Relaxed surfaces of Ba3Al12S20 (Pmn21)

Miller indices refer to the conventional cell with roughly a = 14.9 Å, b = 18.6 Å, c = 5.9 Å. A slab's termination, or an adsorbate's site, needn't be the most stable one. Unless it was free, the lattice is the bulk crystal's, which may come from another functional.

A (010) slab with N added as an adsorbate (24 Al, 6 Ba, 1 N and 40 S atoms, net moment 1 μB), relaxed in r2SCAN with the first 53 atoms held:
71
Lattice="5.9139 0 0 0 14.7342 0 0 0 32.2968" pbc="T T F"
S 2.875 3.289 6.351
S 2.875 11.445 6.351
Al 0.878 3.439 7.14
Al 0.878 11.295 7.14
Ba 3.287 7.367 7.306
Al 3.504 1.357 7.499
S 0.182 5.574 7.483
S 0.182 9.161 7.483
Al 3.504 13.377 7.499
S 5.787 1.616 7.589
S 5.787 13.118 7.589
S 2.927 1.658 9.74
Al 0.592 5.606 9.706
Al 0.592 9.128 9.706
S 2.927 13.076 9.74
S 2.83 5.623 9.854
S 2.83 9.112 9.854
Al 3.449 3.621 10.575
Al 3.449 11.113 10.575
S 5.759 3.669 10.692
S 5.759 11.065 10.692
Ba 0.012 0 10.768
S 5.81 7.367 10.867
S 2.851 0 12.7
S 2.806 3.691 12.789
Ba 2.977 7.367 12.818
S 2.806 11.044 12.789
Al 0.504 3.708 12.903
Al 0.504 11.026 12.903
S 5.786 1.75 13.693
S 5.786 12.984 13.693
Al 3.549 1.772 13.836
S 5.885 5.647 13.816
S 5.885 9.087 13.816
Al 3.549 12.962 13.836
S 2.928 1.72 15.981
Al 0.592 5.595 15.961
Al 0.592 9.139 15.961
S 2.928 13.014 15.981
S 2.829 5.617 16.104
S 2.829 9.117 16.104
Al 3.46 3.659 16.894
Al 3.46 11.075 16.894
Ba 0.02 0 16.979
S 5.763 3.676 17.007
S 5.763 11.058 17.007
S 5.808 7.367 17.096
S 2.854 0 18.93
Ba 2.969 7.367 19.028
S 2.802 3.698 19.105
S 2.802 11.036 19.105
Al 0.492 3.746 19.222
Al 0.492 10.988 19.222
S 5.785 13.025 19.849
S 5.786 1.71 19.852
Al 3.548 1.765 20.07
Al 3.548 12.97 20.069
S 5.86 5.626 20.159
S 5.856 9.108 20.156
S 3.1 1.732 22.275
S 2.896 5.677 22.341
S 2.898 9.051 22.333
S 3.101 12.996 22.273
Al 0.634 5.693 22.377
Al 0.635 9.035 22.374
Ba 0.257 14.727 22.481
Al 3.858 3.806 22.695
Al 3.86 10.921 22.688
N 0.254 7.365 22.964
S 5.889 3.74 23.41
S 5.89 10.992 23.404

A (010) slab (24 Al, 6 Ba and 40 S atoms), relaxed in r2SCAN with the first 53 atoms held:
70
Lattice="5.9139 0 0 0 14.7342 0 0 0 32.2968" pbc="T T F"
S 2.875 3.289 6.351
S 2.875 11.445 6.351
Al 0.878 3.439 7.14
Al 0.878 11.295 7.14
Ba 3.287 7.367 7.306
Al 3.504 1.357 7.499
S 0.182 5.574 7.483
S 0.182 9.161 7.483
Al 3.504 13.377 7.499
S 5.787 1.616 7.589
S 5.787 13.118 7.589
S 2.927 1.658 9.74
Al 0.592 5.606 9.706
Al 0.592 9.128 9.706
S 2.927 13.076 9.74
S 2.83 5.623 9.854
S 2.83 9.112 9.854
Al 3.449 3.621 10.575
Al 3.449 11.113 10.575
S 5.759 3.669 10.692
S 5.759 11.065 10.692
Ba 0.012 0 10.768
S 5.81 7.367 10.867
S 2.851 0 12.7
S 2.806 3.691 12.789
Ba 2.977 7.367 12.818
S 2.806 11.044 12.789
Al 0.504 3.708 12.903
Al 0.504 11.026 12.903
S 5.786 1.75 13.693
S 5.786 12.984 13.693
Al 3.549 1.772 13.836
S 5.885 5.647 13.816
S 5.885 9.087 13.816
Al 3.549 12.962 13.836
S 2.928 1.72 15.981
Al 0.592 5.595 15.961
Al 0.592 9.139 15.961
S 2.928 13.014 15.981
S 2.829 5.617 16.104
S 2.829 9.117 16.104
Al 3.46 3.659 16.894
Al 3.46 11.075 16.894
Ba 0.02 0 16.979
S 5.763 3.676 17.007
S 5.763 11.058 17.007
S 5.808 7.367 17.096
S 2.854 0 18.93
Ba 2.969 7.367 19.028
S 2.802 3.698 19.105
S 2.802 11.036 19.105
Al 0.492 3.746 19.222
Al 0.492 10.988 19.222
S 5.791 1.712 19.863
S 5.791 13.023 19.863
Al 3.55 1.772 20.076
S 5.788 5.641 20.09
S 5.788 9.093 20.091
Al 3.55 12.962 20.076
S 2.789 5.753 22.205
S 2.789 8.982 22.205
S 3.153 1.802 22.296
Al 0.51 6.011 22.307
Al 0.51 8.723 22.308
S 3.153 12.932 22.296
Ba 0.333 0 22.436
Al 3.823 3.943 22.651
Al 3.823 10.792 22.651
S 5.806 4.092 23.476
S 5.805 10.642 23.477
